Relaxed structures from a DFT study of the step SiH2Cl2(g) → SiHCl2* + H* (at two neighbouring top atoms (bare Si and bare Si)) on otherwise H-covered Si(111)

They can include metastable forms, forms that only their symmetry keeps from distorting, and reference structures, such as a clean host or a free molecule. Many lattices were held, and may come from another functional. Learned potentials proposed many of the starting structures, and made any amorphous part.

A slab (16 H and 72 Si atoms), relaxed in r2SCAN+rVV10 with the first 27 atoms held:
88
Lattice="11.5311 0 0 -5.7655 9.9862 0 0 0 23" pbc="T T F"
H 0 0 4.75
H 3.844 0 4.75
H 7.687 0 4.75
H -1.922 3.329 4.75
H 1.922 3.329 4.75
H 5.765 3.329 4.75
H -3.844 6.657 4.75
H 0 6.657 4.75
H 3.844 6.657 4.75
Si 0 0 6.24
Si 3.844 0 6.24
Si 7.687 0 6.24
Si -1.922 3.329 6.24
Si 1.922 3.329 6.24
Si 5.765 3.329 6.24
Si -3.844 6.657 6.24
Si 0 6.657 6.24
Si 3.844 6.657 6.24
Si 0 2.219 7.025
Si 3.844 2.219 7.025
Si 7.687 2.219 7.025
Si -1.922 5.548 7.025
Si 1.922 5.548 7.025
Si 5.766 5.548 7.025
Si -3.844 8.877 7.025
Si 0 8.877 7.025
Si 3.844 8.877 7.025
Si 0 2.219 9.375
Si 3.844 2.219 9.374
Si 7.688 2.218 9.373
Si -1.921 5.547 9.374
Si 1.921 5.548 9.375
Si 5.765 5.546 9.37
Si -3.843 8.878 9.37
Si 0.001 8.877 9.373
Si 3.843 8.877 9.374
Si 5.768 7.766 10.149
Si 1.922 1.109 10.159
Si 5.766 1.109 10.159
Si 9.61 1.109 10.162
Si 0.001 4.437 10.166
Si 3.844 4.438 10.159
Si 7.687 4.438 10.154
Si -1.921 7.767 10.154
Si 1.923 7.766 10.162
Si 1.922 1.108 12.513
Si 5.767 1.109 12.511
Si 9.612 1.109 12.516
Si 0 4.438 12.523
Si 3.845 4.439 12.513
Si 7.685 4.438 12.505
Si -1.923 7.769 12.505
Si 1.924 7.766 12.516
Si 5.771 7.764 12.497
Si 3.845 -0.001 13.295
Si 7.689 -0.001 13.299
Si 1.925 3.328 13.301
Si 5.767 3.328 13.294
Si 9.606 3.329 13.297
Si -3.841 6.656 13.289
Si -0.002 6.661 13.296
Si 3.852 6.659 13.291
Si 5.768 9.978 13.291
Si 5.769 3.327 15.644
Si -3.839 6.655 15.639
Si 3.855 6.66 15.648
Si -1.918 9.984 15.645
Si 1.925 9.985 15.649
Si 5.77 9.975 15.648
Si 1.931 3.324 15.668
Si 9.607 3.329 15.654
Si -0.001 6.66 15.654
Si 0.001 2.21 16.336
Si 1.93 5.552 16.337
Si 3.856 2.213 16.415
Si 7.688 2.216 16.412
Si -1.921 5.548 16.412
Si 5.774 5.545 16.407
Si -3.836 8.871 16.407
Si 0.003 8.878 16.412
Si 3.845 8.876 16.414
H 3.867 2.207 17.91
H 7.681 2.217 17.907
H 5.779 5.546 17.902
H -1.932 5.554 17.907
H -3.835 8.865 17.902
H -0.001 8.883 17.907
H 3.848 8.875 17.908

A slab (16 H and 72 Si atoms), relaxed in rev-vdW-DF2 with the first 27 atoms held:
88
Lattice="11.5311 0 0 -5.7655 9.9862 0 0 0 23" pbc="T T F"
H 0 0 4.75
H 3.844 0 4.75
H 7.687 0 4.75
H -1.922 3.329 4.75
H 1.922 3.329 4.75
H 5.765 3.329 4.75
H -3.844 6.657 4.75
H 0 6.657 4.75
H 3.844 6.657 4.75
Si 0 0 6.24
Si 3.844 0 6.24
Si 7.687 0 6.24
Si -1.922 3.329 6.24
Si 1.922 3.329 6.24
Si 5.765 3.329 6.24
Si -3.844 6.657 6.24
Si 0 6.657 6.24
Si 3.844 6.657 6.24
Si 0 2.219 7.025
Si 3.844 2.219 7.025
Si 7.687 2.219 7.025
Si -1.922 5.548 7.025
Si 1.922 5.548 7.025
Si 5.766 5.548 7.025
Si -3.844 8.877 7.025
Si 0 8.877 7.025
Si 3.844 8.877 7.025
Si 0 2.219 9.384
Si 3.844 2.219 9.383
Si 7.688 2.218 9.382
Si -1.921 5.547 9.383
Si 1.921 5.548 9.384
Si 5.765 5.546 9.379
Si -3.843 8.878 9.379
Si 0.001 8.877 9.382
Si 3.844 8.877 9.382
Si 1.922 1.11 10.178
Si 5.767 1.109 10.177
Si 9.611 1.109 10.179
Si 0.001 4.437 10.183
Si 3.843 4.438 10.178
Si 7.688 4.437 10.172
Si -1.921 7.767 10.172
Si 1.923 7.767 10.179
Si 5.768 7.765 10.165
Si 1.921 1.108 12.541
Si 5.767 1.109 12.537
Si 9.613 1.107 12.542
Si 3.844 4.439 12.542
Si 7.685 4.437 12.53
Si -1.923 7.77 12.531
Si 1.924 7.766 12.542
Si 5.772 7.762 12.521
Si -0.001 4.439 12.55
Si 3.845 -0.001 13.329
Si 7.69 -0.001 13.333
Si 1.921 3.329 13.338
Si 5.767 3.328 13.33
Si 9.606 3.328 13.331
Si -3.84 6.655 13.323
Si -0.001 6.662 13.332
Si 3.852 6.659 13.325
Si 5.769 9.976 13.326
Si -1.919 3.325 15.698
Si 1.927 3.326 15.72
Si 5.77 3.327 15.688
Si -3.838 6.654 15.68
Si 0.004 6.657 15.699
Si 3.854 6.658 15.69
Si -5.761 9.977 15.692
Si -1.918 9.984 15.687
Si 1.926 9.984 15.692
Si 0.002 2.207 16.412
Si 1.933 5.553 16.411
Si 3.856 2.212 16.469
Si 7.689 2.216 16.464
Si -1.919 5.546 16.462
Si 5.775 5.545 16.459
Si -3.836 8.87 16.459
Si 0.004 8.878 16.464
Si 3.847 8.875 16.466
H 3.871 2.204 17.976
H 7.682 2.217 17.972
H 5.782 5.548 17.967
H -1.934 5.554 17.97
H -3.834 8.862 17.967
H -0.001 8.884 17.972
H 3.849 8.873 17.974

A slab (16 H and 72 Si atoms), relaxed in PBEsol with the first 27 atoms held:
88
Lattice="11.5311 0 0 -5.7655 9.9862 0 0 0 23" pbc="T T F"
H 0 0 4.75
H 3.844 0 4.75
H 7.687 0 4.75
H -1.922 3.329 4.75
H 1.922 3.329 4.75
H 5.765 3.329 4.75
H -3.844 6.657 4.75
H 0 6.657 4.75
H 3.844 6.657 4.75
Si 0 0 6.24
Si 3.844 0 6.24
Si 7.687 0 6.24
Si -1.922 3.329 6.24
Si 1.922 3.329 6.24
Si 5.765 3.329 6.24
Si -3.844 6.657 6.24
Si 0 6.657 6.24
Si 3.844 6.657 6.24
Si 0 2.219 7.025
Si 3.844 2.219 7.025
Si 7.687 2.219 7.025
Si -1.922 5.548 7.025
Si 1.922 5.548 7.025
Si 5.766 5.548 7.025
Si -3.844 8.877 7.025
Si 0 8.877 7.025
Si 3.844 8.877 7.025
Si 0 2.22 9.376
Si 3.844 2.219 9.375
Si 7.688 2.218 9.373
Si -1.921 5.547 9.374
Si 1.921 5.548 9.376
Si 5.765 5.546 9.369
Si -3.842 8.879 9.369
Si 0.001 8.877 9.373
Si 3.844 8.877 9.373
Si 5.769 7.765 10.145
Si 1.922 1.11 10.16
Si 5.766 1.109 10.159
Si 9.61 1.109 10.162
Si 0.001 4.437 10.167
Si 3.843 4.438 10.159
Si 7.687 4.438 10.154
Si -1.921 7.768 10.153
Si 1.923 7.767 10.162
Si 1.921 1.109 12.516
Si 5.767 1.108 12.512
Si 9.612 1.108 12.517
Si -0.002 4.44 12.526
Si 3.844 4.44 12.515
Si 7.684 4.438 12.504
Si -1.924 7.771 12.504
Si 1.924 7.766 12.517
Si 5.773 7.762 12.493
Si 3.845 0 13.296
Si 7.689 -0.001 13.3
Si 1.921 3.33 13.303
Si 5.767 3.328 13.295
Si 9.604 3.329 13.296
Si -3.84 6.656 13.289
Si -0.003 6.663 13.296
Si 3.854 6.66 13.289
Si 5.768 9.976 13.289
Si 5.77 3.327 15.645
Si -3.837 6.654 15.639
Si 3.857 6.66 15.645
Si -1.917 9.984 15.646
Si 5.771 9.972 15.645
Si -1.921 3.327 15.653
Si 1.93 3.325 15.674
Si 0.002 6.659 15.653
Si 1.926 9.984 15.65
Si 0.002 2.205 16.333
Si 1.934 5.553 16.334
Si 3.857 2.212 16.417
Si 7.689 2.216 16.412
Si -1.918 5.546 16.412
Si 5.775 5.545 16.407
Si -3.836 8.87 16.408
Si 0.004 8.877 16.413
Si 3.847 8.875 16.414
H 3.868 2.207 17.925
H 7.684 2.218 17.92
H 5.779 5.547 17.916
H -1.93 5.553 17.92
H -3.837 8.865 17.916
H 0.001 8.88 17.921
H 3.85 8.873 17.922

A slab (2 Cl, 18 H and 73 Si atoms), relaxed in r2SCAN+rVV10 with the first 27 atoms held:
93
Lattice="11.5311 0 0 -5.7655 9.9862 0 0 0 25" pbc="T T F"
H 0 0 4.75
H 3.844 0 4.75
H 7.687 0 4.75
H -1.922 3.329 4.75
H 1.922 3.329 4.75
H 5.765 3.329 4.75
H -3.844 6.657 4.75
H 0 6.657 4.75
H 3.844 6.657 4.75
Si 0 0 6.24
Si 3.844 0 6.24
Si 7.687 0 6.24
Si -1.922 3.329 6.24
Si 1.922 3.329 6.24
Si 5.765 3.329 6.24
Si -3.844 6.657 6.24
Si 0 6.657 6.24
Si 3.844 6.657 6.24
Si 0 2.219 7.025
Si 3.844 2.219 7.025
Si 7.687 2.219 7.025
Si -1.922 5.548 7.025
Si 1.922 5.548 7.025
Si 5.766 5.548 7.025
Si -3.844 8.877 7.025
Si 0 8.877 7.025
Si 3.844 8.877 7.025
Si 0 2.219 9.374
Si 3.845 2.22 9.374
Si 7.688 2.218 9.371
Si -1.92 5.546 9.374
Si 1.922 5.547 9.375
Si 5.765 5.546 9.374
Si -3.843 8.878 9.374
Si 0.003 8.877 9.372
Si 3.841 8.877 9.372
Si -1.917 7.767 10.149
Si 5.763 7.767 10.15
Si 1.923 1.112 10.16
Si 5.767 1.11 10.158
Si 9.609 1.11 10.158
Si 0.002 4.437 10.164
Si 3.844 4.437 10.164
Si 7.689 4.435 10.156
Si 1.923 7.765 10.162
Si 1.924 1.113 12.512
Si 5.769 1.11 12.509
Si 9.609 1.11 12.51
Si 0.002 4.435 12.519
Si 3.845 4.436 12.519
Si 7.689 4.434 12.507
Si -1.916 7.768 12.496
Si 1.924 7.764 12.515
Si 5.762 7.769 12.497
Si -1.921 3.326 13.303
Si 1.924 3.329 13.316
Si 5.768 3.327 13.302
Si -3.842 6.661 13.259
Si 0 6.656 13.298
Si 3.848 6.656 13.3
Si -5.764 9.985 13.286
Si -1.919 9.984 13.286
Si 1.924 9.984 13.297
Si -3.842 6.665 15.594
Si -5.762 9.984 15.633
Si -1.921 9.983 15.633
Si 1.924 9.983 15.649
Si -1.921 3.327 15.656
Si 1.925 3.316 15.677
Si 5.77 3.327 15.656
Si -0.009 6.657 15.652
Si 3.857 6.657 15.655
Si -0.005 2.206 16.42
Si 3.855 2.206 16.42
Si 7.69 2.214 16.415
Si 1.924 5.549 16.409
Si -1.944 5.554 16.395
Si 5.794 5.553 16.395
Si -3.841 8.87 16.388
Si -0.002 8.878 16.407
Si 3.851 8.879 16.408
H -0.01 2.166 17.911
H 3.862 2.162 17.911
H 7.691 2.208 17.91
H -2.017 5.59 17.883
H 5.871 5.588 17.883
H -3.84 8.85 17.883
H -0.014 8.886 17.903
H 3.862 8.889 17.903
Si 1.929 5.736 18.74
H 1.932 7.144 19.194
Cl 0.273 4.849 19.571
Cl 3.588 4.845 19.562

A slab (2 Cl, 18 H and 73 Si atoms), relaxed in rev-vdW-DF2 with the first 27 atoms held:
93
Lattice="11.5311 0 0 -5.7655 9.9862 0 0 0 25" pbc="T T F"
H 0 0 4.75
H 3.844 0 4.75
H 7.687 0 4.75
H -1.922 3.329 4.75
H 1.922 3.329 4.75
H 5.765 3.329 4.75
H -3.844 6.657 4.75
H 0 6.657 4.75
H 3.844 6.657 4.75
Si 0 0 6.24
Si 3.844 0 6.24
Si 7.687 0 6.24
Si -1.922 3.329 6.24
Si 1.922 3.329 6.24
Si 5.765 3.329 6.24
Si -3.844 6.657 6.24
Si 0 6.657 6.24
Si 3.844 6.657 6.24
Si 0 2.219 7.025
Si 3.844 2.219 7.025
Si 7.687 2.219 7.025
Si -1.922 5.548 7.025
Si 1.922 5.548 7.025
Si 5.766 5.548 7.025
Si -3.844 8.877 7.025
Si 0 8.877 7.025
Si 3.844 8.877 7.025
Si 0 2.219 9.383
Si 3.845 2.22 9.383
Si 7.688 2.218 9.38
Si -1.92 5.546 9.383
Si 1.922 5.547 9.384
Si 5.765 5.546 9.383
Si -3.843 8.878 9.383
Si 0.004 8.878 9.381
Si 3.841 8.878 9.381
Si 1.923 1.112 10.178
Si 5.768 1.11 10.177
Si 9.609 1.11 10.177
Si 0.002 4.437 10.183
Si 3.844 4.437 10.182
Si 7.689 4.435 10.175
Si -1.917 7.767 10.168
Si 1.923 7.766 10.181
Si 5.763 7.767 10.167
Si 1.924 1.113 12.54
Si 5.77 1.111 12.538
Si 9.609 1.11 12.538
Si 0.003 4.435 12.547
Si 3.845 4.436 12.546
Si 7.69 4.433 12.535
Si -1.915 7.769 12.524
Si 1.924 7.765 12.544
Si 5.763 7.768 12.523
Si -1.92 3.327 13.341
Si 5.769 3.327 13.341
Si -3.841 6.661 13.295
Si 0 6.656 13.336
Si 3.849 6.656 13.336
Si -5.763 9.984 13.322
Si -1.918 9.984 13.323
Si 1.924 9.985 13.337
Si 1.925 3.329 13.353
Si -3.841 6.666 15.638
Si -1.921 3.328 15.703
Si 1.925 3.314 15.722
Si 5.77 3.328 15.703
Si -0.009 6.658 15.699
Si 3.858 6.657 15.699
Si -5.76 9.983 15.678
Si -1.92 9.984 15.679
Si 1.925 9.984 15.697
Si -3.84 8.87 16.446
Si -0.005 2.205 16.476
Si 3.856 2.206 16.477
Si 7.691 2.216 16.473
Si 1.924 5.548 16.46
Si -1.945 5.555 16.451
Si 5.795 5.555 16.451
Si -0.001 8.879 16.464
Si 3.852 8.879 16.463
H -0.011 2.161 17.981
H 3.862 2.162 17.982
H 7.691 2.212 17.981
H -2.019 5.591 17.952
H 5.872 5.592 17.952
H -3.841 8.85 17.954
H -0.013 8.887 17.973
H 3.865 8.887 17.972
Si 1.926 5.733 18.803
H 1.923 7.148 19.276
Cl 0.259 4.823 19.634
Cl 3.599 4.831 19.629

A slab (2 Cl, 18 H and 73 Si atoms), relaxed in PBEsol with the first 27 atoms held:
93
Lattice="11.5311 0 0 -5.7655 9.9862 0 0 0 25" pbc="T T F"
H 0 0 4.75
H 3.844 0 4.75
H 7.687 0 4.75
H -1.922 3.329 4.75
H 1.922 3.329 4.75
H 5.765 3.329 4.75
H -3.844 6.657 4.75
H 0 6.657 4.75
H 3.844 6.657 4.75
Si 0 0 6.24
Si 3.844 0 6.24
Si 7.687 0 6.24
Si -1.922 3.329 6.24
Si 1.922 3.329 6.24
Si 5.765 3.329 6.24
Si -3.844 6.657 6.24
Si 0 6.657 6.24
Si 3.844 6.657 6.24
Si 0 2.219 7.025
Si 3.844 2.219 7.025
Si 7.687 2.219 7.025
Si -1.922 5.548 7.025
Si 1.922 5.548 7.025
Si 5.766 5.548 7.025
Si -3.844 8.877 7.025
Si 0 8.877 7.025
Si 3.844 8.877 7.025
Si 0 2.219 9.374
Si 3.844 2.22 9.373
Si 7.688 2.218 9.371
Si -1.92 5.546 9.374
Si 1.922 5.547 9.374
Si 5.765 5.546 9.374
Si -3.843 8.878 9.374
Si 0.003 8.877 9.372
Si 3.841 8.877 9.372
Si 1.923 1.112 10.16
Si 5.767 1.11 10.158
Si 9.609 1.11 10.158
Si 0.002 4.437 10.163
Si 3.843 4.437 10.163
Si 7.689 4.435 10.156
Si -1.918 7.767 10.151
Si 1.923 7.765 10.162
Si 5.763 7.767 10.151
Si 1.924 1.112 12.514
Si 5.769 1.11 12.51
Si 9.609 1.11 12.51
Si 0.002 4.434 12.519
Si 3.844 4.435 12.518
Si 7.689 4.434 12.508
Si -1.915 7.767 12.5
Si 1.924 7.764 12.516
Si 5.762 7.768 12.5
Si -1.921 3.327 13.302
Si 1.924 3.329 13.316
Si 5.768 3.327 13.301
Si -3.841 6.66 13.265
Si 0.001 6.655 13.3
Si 3.847 6.655 13.301
Si -5.764 9.985 13.288
Si -1.918 9.984 13.289
Si 1.924 9.984 13.298
Si -3.841 6.663 15.603
Si -5.762 9.983 15.636
Si -1.92 9.983 15.637
Si 1.924 9.984 15.649
Si -1.921 3.327 15.654
Si 1.925 3.313 15.675
Si 5.77 3.327 15.653
Si -0.007 6.656 15.655
Si 3.856 6.655 15.656
Si -0.006 2.207 16.42
Si 3.857 2.207 16.42
Si 7.691 2.215 16.413
Si 1.925 5.545 16.413
Si -1.94 5.551 16.4
Si 5.79 5.551 16.4
Si -3.841 8.87 16.393
Si 0.001 8.878 16.41
Si 3.85 8.878 16.408
H -0.011 2.177 17.927
H 3.863 2.176 17.927
H 7.69 2.211 17.922
H -1.996 5.578 17.904
H 5.85 5.578 17.903
H -3.841 8.853 17.901
H -0.006 8.885 17.918
H 3.857 8.887 17.917
Si 1.931 5.734 18.749
H 1.931 7.156 19.211
Cl 0.274 4.842 19.588
Cl 3.598 4.848 19.579
